Relaxed structures from a DFT study of the aqueous cleavage of the Si-Br bond of Si(SiH3)3-Br (a cluster model of silicon after a halogen's etch) by HF; 2 further explicit waters

They can include metastable forms and fragments. Learned potentials proposed many of the starting structures.

The reactants' complex (1 Br, 1 F, 14 H, 2 O and 4 Si atoms, singlet), relaxed in B3LYP-D4 in a continuum of water:
22
pbc="F F F"
Si 0.297 -2.681 -0.821
Si -0.987 -0.718 -0.816
Si -1.907 -0.041 1.234
Si -0.169 1.012 -2.182
Br -2.928 -1.469 -1.887
F 1.568 -1.218 2.513
O 1.423 0.249 0.535
O 1.129 2.837 1.193
H 0.269 -3.243 -2.197
H -0.313 -3.668 0.108
H 1.707 -2.443 -0.427
H -0.92 0.585 2.144
H -2.988 0.938 0.944
H -2.506 -1.226 1.901
H 1.242 0.747 -2.562
H -0.24 2.309 -1.459
H -0.989 1.109 -3.417
H 1.525 -0.618 1.724
H 2.234 0.18 0.006
H 1.342 1.208 0.793
H 0.745 2.938 2.079
H 0.464 3.213 0.594

The products' complex (1 Br, 1 F, 14 H, 2 O and 4 Si atoms, singlet), relaxed in B3LYP-D4 in a continuum of water:
22
pbc="F F F"
Si 1.34 1.241 0.711
Si 1.437 -0.026 -1.266
Si 0.856 1.147 -3.218
Si 0.536 -2.192 -1.112
Br -1.643 0.518 -0.91
F 3.083 -0.308 -1.463
O -2.255 -0.986 1.735
O -1.718 0.449 3.692
H 2.731 1.425 1.225
H 0.77 2.593 0.486
H 0.567 0.559 1.78
H -0.148 0.415 -4.032
H 0.341 2.508 -2.92
H 2.079 1.308 -4.059
H -0.42 -2.482 -2.21
H 1.651 -3.179 -1.218
H -0.136 -2.431 0.192
H -2.419 1.1 3.865
H -2.031 -0.498 0.868
H -1.683 -1.776 1.779
H -2.021 -0.357 2.567
H -0.917 0.971 3.51

An intermediate (1 Br, 1 F, 14 H, 2 O and 4 Si atoms, singlet), relaxed in B3LYP-D4 in a continuum of water:
22
pbc="F F F"
Si -1.837 -0.2 1.297
Si -0.726 0.186 -0.727
Si -2.01 0.16 -2.684
Si 1.121 1.623 -0.669
Br -2.079 2.706 -0.434
F 0.103 -1.349 -0.899
O 1.765 -2.267 0.84
O 2.195 -0.45 2.476
H -1.531 -1.578 1.788
H -1.388 0.746 2.351
H -3.312 -0.103 1.15
H -3.463 0.198 -2.382
H -1.667 1.298 -3.574
H -1.749 -1.096 -3.451
H 1.198 2.365 0.615
H 1.098 2.593 -1.793
H 2.383 0.832 -0.795
H 1.136 -1.942 0.128
H 2.603 -2.513 0.406
H 1.953 -1.467 1.525
H 1.387 0.045 2.695
H 2.819 0.213 2.136
